Relaxed surfaces of FeTaO4 (I41md)

Miller indices refer to the conventional cell with roughly a = 6.6 Å, c = 6.1 Å. A slab's termination, or an adsorbate's site, needn't be the most stable one. Unless it was free, the lattice is the bulk crystal's, which may come from another functional.

A (100) slab (8 Fe, 32 O and 8 Ta atoms), relaxed in r2SCAN:
48
Lattice="6.0759 0 0 0 6.6153 0 0 0 27.4583" pbc="T T F"
O 4.575 0 7.3
O 1.573 0 7.39
Ta 3.107 0 8.406
Fe 0.003 0 8.478
O 0.005 2.054 8.599
O 3.139 2.055 8.594
O 0.005 4.561 8.599
O 3.139 4.561 8.594
Fe 1.534 3.308 8.957
Ta 4.647 3.308 8.977
O 4.588 0 9.934
O 1.625 0 9.986
O 1.554 3.308 10.816
O 4.655 3.308 10.812
Fe 4.601 0 11.801
Ta 1.639 0 11.857
O 0.115 1.324 12.039
O 3.068 1.318 12.037
O 0.115 5.291 12.039
O 3.068 5.297 12.037
Fe 3.068 3.308 12.19
Ta 0.133 3.308 12.296
O 4.652 3.308 13.416
O 1.577 3.308 13.475
O 1.614 0 14.042
O 4.615 0 13.983
Ta 3.171 0 15.162
Fe 0.03 0 15.268
O 0.03 1.99 15.422
O 3.153 1.984 15.419
O 0.03 4.626 15.422
O 3.153 4.632 15.419
Ta 4.677 3.308 15.601
Fe 1.563 3.308 15.657
O 1.617 0 16.646
O 4.592 0 16.643
O 1.55 3.308 17.524
O 4.663 3.308 17.472
Ta 1.609 0 18.481
Fe 4.572 0 18.502
O 0.102 1.253 18.864
O 3.043 1.254 18.859
O 0.102 5.362 18.864
O 3.043 5.361 18.859
Fe 3.041 3.308 18.98
Ta 0.069 3.308 19.053
O 4.61 3.308 20.068
O 1.537 3.308 20.158

A (110) slab (6 Fe, 24 O and 6 Ta atoms), relaxed in r2SCAN:
36
Lattice="5.5776 0 0 -2.2683 5.0956 0 0 0 28.4578" pbc="T T F"
O 4.197 0.877 7.372
O 0.164 3.445 7.408
Ta -1.021 2.389 8.387
Fe 0.623 5.016 8.4
O 2.731 1.844 9.164
O -1.265 4.301 9.232
O 0.008 1.704 9.792
O 1.657 4.332 9.84
Fe 1.72 2.472 10.655
Ta 3.324 4.927 10.743
O 1.579 0.673 11.609
O 3.286 3.251 11.637
O 4.359 0.681 12.146
O 0.486 3.264 12.124
Ta 0.53 4.939 13.041
Fe 4.474 2.474 13.096
O 2.797 1.679 13.978
O -1.089 4.298 13.959
O 0.045 1.75 14.498
O 1.662 4.226 14.479
Ta 1.664 2.39 15.418
Fe 3.339 5.021 15.362
O 1.62 0.715 16.333
O 3.225 3.229 16.312
O 4.419 0.703 16.821
O 0.444 3.219 16.848
Ta 4.457 2.378 17.716
Fe 0.585 5.018 17.803
O 2.789 1.783 18.617
O -1.126 4.251 18.667
O -0.132 1.751 19.226
O 1.596 4.39 19.293
Fe 1.756 2.467 20.057
Ta -2.156 4.935 20.072
O 1.298 0.895 21.05
O 3.062 3.422 21.086
